Relaxed structures: Pnma Li3PO4(100) on Pmn21 Cu3AsS4(110)

2 cells of Li3PO4(100) on 1 of Cu3AsS4(110), with [010] along [001]; the film is strained by +0.7% and −0.3% in the plane and −0.2% along its normal. The learned potential PET-MAD placed the film on the substrate, for up to three pairs of terminations. DFT then relaxed up to 6 Å on each side of the interface, with the rest of the substrate held and the rest of the film rigid, and the same atoms of each slab alone.

The interface (10 As, 30 Cu, 48 Li, 64 O, 16 P and 40 S atoms), relaxed in r2SCAN+rVV10:
208
Lattice="6.1074 0 0 0 9.7234 0 0 0 57.6" pbc="T T F"
S 3.785 2.035 6.777
S 0.773 4.373 7.249
Cu 5.856 2.414 7.437
Cu 2.853 3.802 7.738
S 3.757 8.398 7.911
S 0.78 0.653 8.28
As 3.045 0.705 8.379
Cu 5.821 8.487 8.62
As 0.02 4.949 9.24
S 3.888 5.043 9.218
S 0.856 6.981 9.698
Cu 3.115 7.124 9.651
Cu 6.067 1.437 10.279
S 3.796 1.427 10.393
S 0.765 3.526 10.792
Cu 3.044 3.56 10.756
S 3.849 7.721 11.689
Cu 6.103 7.721 11.679
S 0.753 0.115 11.999
Cu 3.01 0.062 12.032
S 3.807 4.242 12.843
Cu 6.064 4.267 12.787
As 3.055 6.324 13.237
S 0.817 6.306 13.257
As 0.002 0.792 14.006
S 3.871 0.81 13.986
S 0.753 2.874 14.4
Cu 3.01 2.849 14.456
S 3.807 7.001 15.245
Cu 6.064 7.054 15.212
S 0.779 9.144 15.583
Cu 3.048 9.139 15.588
S 3.833 3.506 16.475
Cu 6.101 3.51 16.47
S 0.753 5.648 16.814
Cu 3.01 5.596 16.847
Cu 6.064 0.077 17.602
S 3.807 0.052 17.658
S 0.817 2.116 18.072
As 3.055 2.134 18.052
As 0.002 6.326 18.822
S 3.871 6.344 18.801
S 0.753 8.408 19.215
Cu 3.01 8.383 19.271
Cu 6.064 2.864 20.027
S 3.807 2.811 20.059
Cu 3.048 4.95 20.403
S 0.779 4.954 20.398
S 3.833 9.039 21.29
Cu 6.101 9.043 21.285
S 0.753 1.459 21.629
Cu 3.01 1.406 21.662
Cu 6.064 5.611 22.417
S 3.807 5.585 22.474
S 0.817 7.65 22.887
As 3.055 7.667 22.867
As 0.002 2.136 23.637
S 3.871 2.154 23.616
S 0.753 4.218 24.03
Cu 3.01 4.193 24.087
Cu 6.061 8.399 24.823
S 3.818 8.317 24.89
S 0.795 0.748 25.187
Cu 3.054 0.718 25.166
Cu 6.105 4.849 26.125
S 3.837 4.898 26.101
S 0.768 7.004 26.404
Cu 3.021 6.999 26.602
Cu 0.02 1.391 27.203
S 3.874 1.372 27.186
As 3.087 3.432 27.614
S 0.848 3.43 27.702
As 0.021 7.799 28.376
Cu 2.848 9.554 28.364
S 3.854 7.634 28.639
S 0.728 0.082 28.896
Cu 5.888 4.653 29.192
S 3.852 3.916 29.621
Cu 2.973 5.964 29.905
S 0.795 6.486 29.938
Li 2.491 2.678 32.042
Li 5.501 7.541 32.033
O 2.682 0.793 32.056
O 5.223 0.897 32.07
Li 5.417 2.76 32.109
O 2.783 5.796 32.062
Li 2.459 7.727 32.066
O 5.293 5.634 32.2
P 3.974 0.326 32.748
O 4.024 8.491 32.708
Li 0.895 0.78 32.813
O 3.897 3.648 32.808
P 3.987 5.195 32.85
Li 0.965 5.686 32.9
O 0.92 2.888 33.106
O 0.924 7.727 33.137
O 3.948 0.763 34.241
O 3.919 5.679 34.308
Li 3.938 2.778 34.518
Li 3.963 7.728 34.493
O 0.892 0.039 34.61
P 0.91 3.344 34.586
O 0.92 4.889 34.638
P 0.904 8.222 34.601
O 2.157 2.807 35.319
O 5.742 2.831 35.293
O 2.169 7.717 35.33
O 5.751 7.694 35.319
Li 2.418 0.853 35.384
Li 5.485 0.871 35.378
Li 5.496 5.741 35.398
Li 2.403 5.763 35.428
O 2.696 0.392 37.242
O 5.226 0.408 37.238
Li 2.441 3.308 37.174
Li 5.478 3.305 37.17
O 2.696 5.254 37.242
O 5.226 5.27 37.238
Li 2.441 8.17 37.174
Li 5.478 8.167 37.17
P 3.961 0.908 37.968
O 3.962 2.452 37.952
P 3.961 5.77 37.968
O 3.962 7.314 37.952
Li 0.905 0.386 38.081
Li 0.905 5.248 38.081
O 0.905 3.254 38.338
O 0.905 8.116 38.338
O 3.957 0.404 39.422
O 3.957 5.266 39.422
Li 3.955 3.273 39.681
Li 3.955 8.135 39.681
O 0.902 1.209 39.81
P 0.901 2.752 39.793
O 0.902 6.07 39.81
P 0.901 7.614 39.793
O 2.164 3.271 40.519
O 5.742 3.252 40.521
O 2.164 8.132 40.519
O 5.742 8.114 40.521
Li 2.421 0.353 40.586
Li 5.494 0.355 40.591
Li 2.421 5.215 40.586
Li 5.494 5.217 40.591
O 2.691 0.823 42.431
O 5.221 0.838 42.434
Li 2.44 2.785 42.361
Li 5.476 2.784 42.365
O 2.691 5.684 42.431
O 5.221 5.699 42.434
Li 2.44 7.647 42.361
Li 5.476 7.646 42.365
O 3.955 3.64 43.142
O 3.955 8.501 43.142
P 3.956 0.322 43.16
P 3.956 5.184 43.16
Li 0.904 0.843 43.272
Li 0.904 5.704 43.272
O 0.903 2.837 43.529
O 0.903 7.699 43.529
O 3.96 0.825 44.614
O 3.96 5.687 44.614
Li 3.96 2.82 44.871
Li 3.96 7.681 44.871
O 0.908 0.022 45.002
P 0.906 3.339 44.983
O 0.908 4.883 45.002
P 0.906 8.201 44.983
O 2.171 2.838 45.712
O 5.748 2.824 45.708
O 2.171 7.7 45.712
O 5.748 7.685 45.708
Li 2.424 0.874 45.782
Li 5.496 0.879 45.78
Li 2.424 5.736 45.782
Li 5.496 5.741 45.78
O 2.697 0.398 47.614
O 5.223 0.394 47.612
Li 2.441 3.306 47.553
Li 5.486 3.302 47.551
O 2.697 5.26 47.614
O 5.223 5.255 47.612
Li 2.441 8.168 47.553
Li 5.486 8.163 47.551
P 3.961 0.914 48.332
O 3.963 2.454 48.311
P 3.961 5.776 48.332
O 3.963 7.316 48.311
Li 0.907 0.402 48.41
Li 0.907 5.264 48.41
O 0.909 3.238 48.686
O 0.909 8.1 48.686
O 3.961 0.426 49.8
O 3.961 5.288 49.8
Li 3.962 3.206 50.09
Li 3.962 8.068 50.09
O 0.908 1.206 50.17
P 0.909 2.763 50.165
O 0.908 6.068 50.17
P 0.909 7.625 50.165
Li 2.376 0.274 50.784
Li 5.546 0.274 50.783
Li 2.376 5.136 50.784
Li 5.546 5.136 50.783
O 2.182 3.264 50.861
O 5.742 3.263 50.861
O 2.182 8.125 50.861
O 5.742 8.125 50.861

The strained slab of Pnma Li3PO4(100) alone (48 Li, 64 O and 16 P atoms), relaxed in r2SCAN+rVV10:
128
Lattice="6.1074 0 0 0 9.7234 0 0 0 32" pbc="T T F"
O 2.692 0.839 6.606
O 5.237 0.839 6.607
O 2.692 5.701 6.606
O 5.237 5.701 6.607
Li 2.491 2.707 6.665
Li 5.438 2.707 6.666
Li 2.491 7.569 6.665
Li 5.438 7.569 6.666
P 3.964 0.333 7.301
O 3.964 3.636 7.286
P 3.964 5.195 7.301
O 3.964 8.498 7.286
Li 0.911 0.763 7.369
Li 0.911 5.625 7.369
O 0.911 2.87 7.659
O 0.911 7.731 7.659
O 3.963 0.799 8.783
O 3.963 5.661 8.783
Li 3.963 2.83 9.045
Li 3.963 7.691 9.045
P 0.91 3.349 9.13
P 0.91 8.21 9.13
O 0.911 0.029 9.157
O 0.911 4.89 9.157
O 5.754 2.83 9.849
O 5.754 7.691 9.849
Li 2.432 0.871 9.917
Li 5.497 0.874 9.914
O 2.171 2.828 9.851
Li 2.432 5.733 9.917
Li 5.497 5.735 9.914
O 2.171 7.69 9.851
Li 2.442 3.309 11.697
Li 5.479 3.306 11.693
Li 2.442 8.171 11.697
Li 5.479 8.168 11.693
O 2.698 0.394 11.765
O 5.228 0.409 11.762
O 2.698 5.255 11.765
O 5.228 5.271 11.762
P 3.963 0.909 12.491
O 3.963 2.453 12.475
P 3.963 5.771 12.491
O 3.963 7.315 12.475
Li 0.907 0.387 12.604
Li 0.907 5.249 12.604
O 0.906 3.255 12.862
O 0.906 8.117 12.862
O 3.959 0.405 13.945
O 3.959 5.267 13.945
Li 3.957 3.275 14.205
Li 3.957 8.136 14.205
O 0.903 1.21 14.334
P 0.902 2.754 14.316
O 0.903 6.071 14.334
P 0.902 7.615 14.316
O 2.166 3.272 15.042
O 5.744 3.253 15.044
O 2.166 8.133 15.042
O 5.744 8.115 15.044
Li 2.423 0.354 15.109
Li 5.495 0.356 15.114
Li 2.423 5.216 15.109
Li 5.495 5.218 15.114
Li 2.441 2.787 16.885
Li 5.477 2.785 16.889
Li 2.441 7.648 16.885
Li 5.477 7.647 16.889
O 2.692 0.824 16.954
O 5.222 0.839 16.957
O 2.692 5.686 16.954
O 5.222 5.7 16.957
P 3.957 0.323 17.683
O 3.957 3.641 17.665
P 3.957 5.185 17.683
O 3.957 8.502 17.665
Li 0.906 0.844 17.795
Li 0.906 5.705 17.795
O 0.904 2.838 18.053
O 0.904 7.7 18.053
O 3.962 0.826 19.137
O 3.962 5.688 19.137
Li 3.962 2.821 19.395
Li 3.962 7.682 19.395
O 0.909 0.023 19.525
P 0.908 3.341 19.507
O 0.909 4.884 19.525
P 0.908 8.202 19.507
O 2.173 2.839 20.235
O 5.75 2.825 20.232
O 2.173 7.701 20.235
O 5.75 7.686 20.232
Li 2.426 0.875 20.305
Li 5.497 0.88 20.303
Li 2.426 5.737 20.305
Li 5.497 5.742 20.303
O 2.698 0.4 22.137
O 5.225 0.395 22.135
Li 2.442 3.307 22.076
Li 5.488 3.303 22.074
O 2.698 5.261 22.137
O 5.225 5.256 22.135
Li 2.442 8.169 22.076
Li 5.488 8.164 22.074
O 3.964 2.455 22.834
O 3.964 7.317 22.834
Li 0.909 0.403 22.934
P 3.963 0.915 22.855
Li 0.909 5.265 22.934
P 3.963 5.777 22.855
O 0.91 3.239 23.21
O 0.91 8.101 23.21
O 3.963 0.427 24.323
O 3.963 5.289 24.323
Li 3.963 3.207 24.613
Li 3.963 8.069 24.613
O 0.91 1.207 24.693
P 0.91 2.765 24.688
O 0.91 6.069 24.693
P 0.91 7.626 24.688
Li 2.377 0.275 25.308
Li 5.548 0.275 25.306
Li 2.377 5.137 25.308
Li 5.548 5.137 25.306
O 2.184 3.265 25.384
O 5.743 3.264 25.384
O 2.184 8.126 25.384
O 5.743 8.126 25.384
